Relaxed crystal structures

Cs3Sc2I9 (P63/mmc), relaxed in r2SCAN+rVV10:
{"group": "P6_3/mmc", "cell": {"a": 8.212, "c": 20.511}, "sites": [["Cs", "2b", 0, 0, 0.25], ["Cs", "4f", "1/3", "2/3", 0.0746], ["Sc", "4f", "1/3", "2/3", 0.6561], ["I", "6h", 0.5046, 0.0092, 0.25], ["I", "12k", 0.1661, 0.3322, 0.5855]]}

Cs3Sc2Br9 (P63/mmc), relaxed in r2SCAN+rVV10:
{"group": "P6_3/mmc", "cell": {"a": 7.619, "c": 19.057}, "sites": [["Cs", "2b", 0, 0, 0.25], ["Cs", "4f", "1/3", "2/3", 0.0775], ["Sc", "4f", "1/3", "2/3", 0.6545], ["Br", "6h", 0.508, 0.016, 0.25], ["Br", "12k", 0.1676, 0.3352, 0.5863]]}

Cs3ScBr6 (C2/c), relaxed in r2SCAN+rVV10:
{"group": "C2/c", "cell": {"a": 27.676, "b": 8.338, "c": 13.258, "beta": 99.72}, "sites": [["Cs", "8f", 0.1608, 0.1846, 0.2977], ["Cs", "8f", 0.0521, 0.7483, 0.4326], ["Cs", "8f", 0.1544, 0.6816, 0.1452], ["Sc", "4c", 0.25, 0.25, 0], ["Sc", "4e", 0, 0.2197, 0.25], ["Br", "8f", 0.0547, 0.4483, 0.1846], ["Br", "8f", 0.0543, 0.9868, 0.1862], ["Br", "8f", 0.0568, 0.2253, 0.4308], ["Br", "8f", 0.2499, 0.8823, 0.3176], ["Br", "8f", 0.1766, 0.5567, 0.4207], ["Br", "8f", 0.1811, 0.9537, 0.5355]]}

Cs3Cu2I5 (Pnma), relaxed in r2SCAN+rVV10:
{"group": "Pnma", "cell": {"a": 10.107, "b": 11.589, "c": 14.163}, "sites": [["Cs", "4c", 0.5889, 0.25, 0.5502], ["Cs", "8d", 0.0521, 0.9892, 0.6778], ["Cu", "4c", 0.2117, 0.25, 0.5456], ["Cu", "4c", 0.2405, 0.25, 0.3738], ["I", "8d", 0.3062, 0.059, 0.4503], ["I", "4c", 0.9619, 0.25, 0.5116], ["I", "4c", 0.2958, 0.25, 0.7158], ["I", "4c", 0.1599, 0.25, 0.2066]]}

Cs3InI4 (R3m), no spin, relaxed in r2SCAN+rVV10:
{"group": "R3m", "cell": {"a": 12.673, "c": 7.81}, "sites": [["Cs", "9b", 0.1591, 0.8409, 0], ["In", "3a", 0, 0, 0.6052], ["I", "3a", 0, 0, 0.1922], ["I", "9b", 0.157, 0.843, 0.5083]]}

Cs3InI4 (R3m), relaxed in r2SCAN+rVV10:
{"group": "R3m", "cell": {"a": 12.675, "c": 7.81}, "sites": [["Cs", "9b", 0.1591, 0.8409, 0], ["In", "3a", 0, 0, 0.6052], ["I", "3a", 0, 0, 0.1923], ["I", "9b", 0.157, 0.843, 0.5082]]}

Cs3GaI4 (R3m), no spin, relaxed in r2SCAN+rVV10:
{"group": "R3m", "cell": {"a": 12.67, "c": 7.823}, "sites": [["Cs", "9b", 0.158, 0.842, 0], ["Ga", "3a", 0, 0, 0.5725], ["I", "3a", 0, 0, 0.19], ["I", "9b", 0.1515, 0.8485, 0.5128]]}

Cs3ScICl5 (C2/c), relaxed in r2SCAN+rVV10:
{"group": "C2/c", "cell": {"a": 26.977, "b": 8.219, "c": 12.8, "beta": 100.64}, "sites": [["Cs", "8f", 0.1679, 0.1982, 0.309], ["Cs", "8f", 0.0551, 0.7152, 0.4305], ["Cs", "8f", 0.1577, 0.6794, 0.1417], ["Sc", "4c", 0.25, 0.25, 0], ["Sc", "4e", 0, 0.2621, 0.25], ["Cl", "8f", 0.054, 0.4675, 0.1834], ["I", "8f", 0.0557, 0.994, 0.1703], ["Cl", "8f", 0.0588, 0.2694, 0.4218], ["Cl", "8f", 0.249, 0.881, 0.3229], ["Cl", "8f", 0.1776, 0.571, 0.4203], ["Cl", "8f", 0.1871, 0.9531, 0.539]]}

Cs3Sc2I2Cl7 (C2/c), relaxed in r2SCAN+rVV10:
{"group": "C2/c", "cell": {"a": 14.469, "b": 12.972, "c": 9.837, "beta": 98.5}, "sites": [["Cs", "4e", 0, 0.9021, 0.25], ["Cs", "8f", 0.839, 0.4214, 0.8986], ["Sc", "8f", 0.8976, 0.2574, 0.3525], ["I", "8f", 0.9112, 0.1608, 0.0791], ["Cl", "4e", 0, 0.3964, 0.25], ["Cl", "8f", 0.8322, 0.0998, 0.4177], ["Cl", "8f", 0.7584, 0.3429, 0.251], ["Cl", "8f", 0.9229, 0.3428, 0.5726]]}

Cs3ScICl5 (C2/c), relaxed in r2SCAN+rVV10:
{"group": "C2/c", "cell": {"a": 27.042, "b": 7.874, "c": 13.283, "beta": 98.16}, "sites": [["Cs", "8f", 0.163, 0.1832, 0.2969], ["Cs", "8f", 0.058, 0.7273, 0.4236], ["Cs", "8f", 0.1589, 0.6801, 0.1585], ["Sc", "4c", 0.25, 0.25, 0], ["Sc", "4e", 0, 0.2157, 0.25], ["Cl", "8f", 0.0564, 0.4387, 0.1942], ["Cl", "8f", 0.0556, -0.0138, 0.2023], ["I", "8f", 0.0564, 0.2261, 0.4506], ["Cl", "8f", 0.25, 0.8752, 0.3262], ["Cl", "8f", 0.1813, 0.5509, 0.4299], ["Cl", "8f", 0.1839, 0.9541, 0.5343]]}

Cs3ScICl5 (P21/m), relaxed in r2SCAN+rVV10:
{"group": "P2_1/m", "cell": {"a": 8.219, "b": 7.499, "c": 12.305, "beta": 102.43}, "sites": [["Cs", "2e", 0.1929, 0.25, 0.0259], ["Cs", "2e", 0.2335, 0.25, 0.4778], ["Cs", "2e", 0.7173, 0.25, 0.2483], ["Sc", "2e", 0.7574, 0.25, 0.7181], ["I", "2e", 0.654, 0.25, 0.9402], ["Cl", "2e", 0.836, 0.25, 0.5351], ["Cl", "4f", 0.0313, 0.5162, 0.2094], ["Cl", "4f", 0.4536, 0.5174, 0.3393]]}

Cs3ScCl6 (P21/c), no spin, relaxed in r2SCAN+rVV10:
{"group": "P2_1/c", "cell": {"a": 7.576, "b": 8.278, "c": 13.468, "beta": 123.57}, "sites": [["Cs", "2a", 0, 0, 0], ["Cs", "4e", 0.2254, 0.0709, 0.7523], ["Sc", "2d", 0.5, 0, 0.5], ["Cl", "4e", 0.1874, 0.1557, 0.4636], ["Cl", "4e", 0.2988, 0.7401, 0.4516], ["Cl", "4e", 0.3721, 0.0289, 0.2865]]}

Cs3ScICl5 (Cc), relaxed in r2SCAN+rVV10:
{"group": "Cc", "cell": {"a": 26.683, "b": 8.296, "c": 13.012, "beta": 101.88}, "sites": [["Cs", "4a", 0.166, 0.2148, 0.305], ["Cs", "4a", 0.0464, 0.7448, 0.4241], ["Cs", "4a", 0.1555, 0.6667, 0.1331], ["Cs", "4a", 0.8346, 0.1989, 0.1918], ["Cs", "4a", 0.9475, 0.7043, 0.0492], ["Cs", "4a", 0.843, 0.6606, 0.337], ["Sc", "4a", -0.0023, 0.2477, 0.2412], ["Sc", "4a", 0.2421, 0.7738, 0.4907], ["I", "4a", 0.0558, 0.9796, 0.1719], ["I", "4a", 0.3198, 0.5431, 0.4517], ["Cl", "4a", 0.0542, 0.4459, 0.1731], ["Cl", "4a", 0.0567, 0.2672, 0.414], ["Cl", "4a", 0.9458, 0.4705, 0.2958], ["Cl", "4a", 0.9473, 0.0359, 0.3099], ["Cl", "4a", 0.9401, 0.254, 0.0646], ["Cl", "4a", 0.2427, 0.8874, 0.3127], ["Cl", "4a", 0.2493, 0.6342, 0.6635], ["Cl", "4a", 0.1709, 0.589, 0.4123], ["Cl", "4a", 0.3172, 0.9498, 0.5641], ["Cl", "4a", 0.1796, 0.9683, 0.5283]]}
